Relaxed structures: Hf2RhAl3

One point defect at a time was put into Hf2RhAl3: Al vacancy; Al-on-Rh antisite; Rh-on-Hf antisite. The perfect cell has 24 atoms. Its lattice was held, and the atoms relaxed.

Hf2RhAl3 (R-3m), relaxed in PBEsol:
{"group": "R-3m", "cell": {"a": 5.233, "c": 12.475}, "sites": [["Al", "9d", 0, 0.5, 0.5], ["Hf", "6c", 0, 0, 0.372], ["Rh", "3a", 0, 0, 0]]}

Hf2RhAl3 (R-3m), relaxed in r2SCAN+SOC:
{"group": "R-3m", "cell": {"a": 5.25, "c": 12.536}, "sites": [["Al", "9d", 0, 0.5, 0.5], ["Hf", "6c", 0, 0, 0.3724], ["Rh", "3a", 0, 0, 0]]}

A neutral Al vacancy in Hf2RhAl3 (R-3m), 24-atom cell, relaxed in r2SCAN:
{"group": "C2/m", "cell": {"a": 10.33, "b": 10.504, "c": 7.366, "beta": 91.37}, "sites": [["Al", "2a", 0, 0, 0], ["Al", "4f", 0.25, 0.25, 0.5], ["Al", "8j", 0.1222, 0.1259, 0.7483], ["Al", "8j", 0.1227, 0.3772, 0.7597], ["Hf", "4i", 0.1223, 0, 0.3727], ["Hf", "4i", 0.1251, 0.5, 0.3728], ["Hf", "8j", 0.1296, 0.2486, 0.1278], ["Rh", "4h", 0, 0.2548, 0.5], ["Rh", "4i", 0.2429, 0.5, 0.0116]]}

A neutral Al vacancy in Hf2RhAl3 (R-3m), 24-atom cell, relaxed in PBEsol:
{"group": "C2/m", "cell": {"a": 10.28, "b": 10.466, "c": 7.335, "beta": 91.47}, "sites": [["Al", "2a", 0, 0, 0], ["Al", "4f", 0.25, 0.25, 0.5], ["Al", "8j", 0.1207, 0.3772, 0.7618], ["Al", "8j", 0.1219, 0.126, 0.748], ["Hf", "4i", 0.1228, 0, 0.3722], ["Hf", "4i", 0.1254, 0.5, 0.3721], ["Hf", "8j", 0.1302, 0.2478, 0.1283], ["Rh", "4h", 0, 0.2551, 0.5], ["Rh", "4i", 0.2429, 0.5, 0.0115]]}

A neutral Al vacancy in Hf2RhAl3 (R-3m), 24-atom cell, relaxed in r2SCAN+SOC:
{"group": "C2/m", "cell": {"a": 10.324, "b": 10.499, "c": 7.363, "beta": 91.37}, "sites": [["Al", "2a", 0, 0, 0], ["Al", "4f", 0.25, 0.25, 0.5], ["Al", "8j", 0.1222, 0.1259, 0.7482], ["Al", "8j", 0.1227, 0.3772, 0.7599], ["Hf", "4i", 0.1224, 0, 0.3727], ["Hf", "4i", 0.1252, 0.5, 0.3729], ["Hf", "8j", 0.1295, 0.2486, 0.1278], ["Rh", "4h", 0, 0.2549, 0.5], ["Rh", "4i", 0.243, 0.5, 0.0115]]}

A neutral Al-on-Rh antisite in Hf2RhAl3 (R-3m), 24-atom cell, relaxed in r2SCAN:
{"group": "R-3m", "cell": {"a": 10.504, "c": 12.543}, "sites": [["Al", "3a", 0, 0, 0], ["Al", "18g", 0, 0.2493, 0.5], ["Al", "18h", 0.0846, 0.1691, 0.1726], ["Hf", "6c", 0, 0, 0.3748], ["Hf", "18h", 0.0023, 0.5011, 0.627], ["Rh", "9e", 0, 0.5, 0]]}

A neutral Al-on-Rh antisite in Hf2RhAl3 (R-3m), 24-atom cell, relaxed in PBEsol:
{"group": "R-3m", "cell": {"a": 10.466, "c": 12.475}, "sites": [["Al", "3a", 0, 0, 0], ["Al", "18g", 0, 0.2495, 0.5], ["Al", "18h", 0.0844, 0.1688, 0.173], ["Hf", "6c", 0, 0, 0.3748], ["Hf", "18h", 0.0022, 0.5011, 0.627], ["Rh", "9e", 0, 0.5, 0]]}

A neutral Al-on-Rh antisite in Hf2RhAl3 (R-3m), 24-atom cell, relaxed in r2SCAN+SOC:
{"group": "R-3m", "cell": {"a": 10.499, "c": 12.536}, "sites": [["Al", "3a", 0, 0, 0], ["Al", "18g", 0, 0.2493, 0.5], ["Al", "18h", 0.0845, 0.1691, 0.1726], ["Hf", "6c", 0, 0, 0.3748], ["Hf", "18h", 0.0023, 0.5011, 0.6269], ["Rh", "9e", 0, 0.5, 0]]}

A neutral Rh-on-Hf antisite in Hf2RhAl3 (R-3m), 24-atom cell, relaxed in r2SCAN:
{"group": "R3m", "cell": {"a": 10.504, "c": 12.543}, "sites": [["Al", "9b", 0.0827, 0.1655, 0.1676], ["Al", "9b", 0.1674, 0.0837, 0.8353], ["Al", "18c", 0.0833, 0.4153, 0.1672], ["Hf", "3a", 0, 0, 0.3829], ["Hf", "9b", 0.0056, 0.5028, 0.6272], ["Hf", "9b", 0.013, 0.5065, 0.3723], ["Rh", "3a", 0, 0, 0.0004], ["Rh", "3a", 0, 0, 0.6019], ["Rh", "9b", 0.1673, 0.3346, 0.3349]]}

A neutral Rh-on-Hf antisite in Hf2RhAl3 (R-3m), 24-atom cell, relaxed in PBEsol:
{"group": "R3m", "cell": {"a": 10.466, "c": 12.475}, "sites": [["Al", "9b", 0.0827, 0.1655, 0.1677], ["Al", "9b", 0.1672, 0.0836, 0.8348], ["Al", "18c", 0.0834, 0.4155, 0.1672], ["Hf", "3a", 0, 0, 0.3828], ["Hf", "9b", 0.0058, 0.5029, 0.6273], ["Hf", "9b", 0.0126, 0.5063, 0.3722], ["Rh", "3a", 0, 0, 0.0003], ["Rh", "3a", 0, 0, 0.6037], ["Rh", "9b", 0.1674, 0.3348, 0.3348]]}

A neutral Rh-on-Hf antisite in Hf2RhAl3 (R-3m), 24-atom cell, relaxed in r2SCAN+SOC:
{"group": "R3m", "cell": {"a": 10.499, "c": 12.536}, "sites": [["Al", "9b", 0.0828, 0.1655, 0.1675], ["Al", "9b", 0.1675, 0.0837, 0.8353], ["Al", "18c", 0.0832, 0.4153, 0.1672], ["Hf", "3a", 0, 0, 0.3828], ["Hf", "9b", 0.0054, 0.5027, 0.6271], ["Hf", "9b", 0.0129, 0.5065, 0.3723], ["Rh", "3a", 0, 0, 0.0004], ["Rh", "3a", 0, 0, 0.6022], ["Rh", "9b", 0.1672, 0.3345, 0.3349]]}
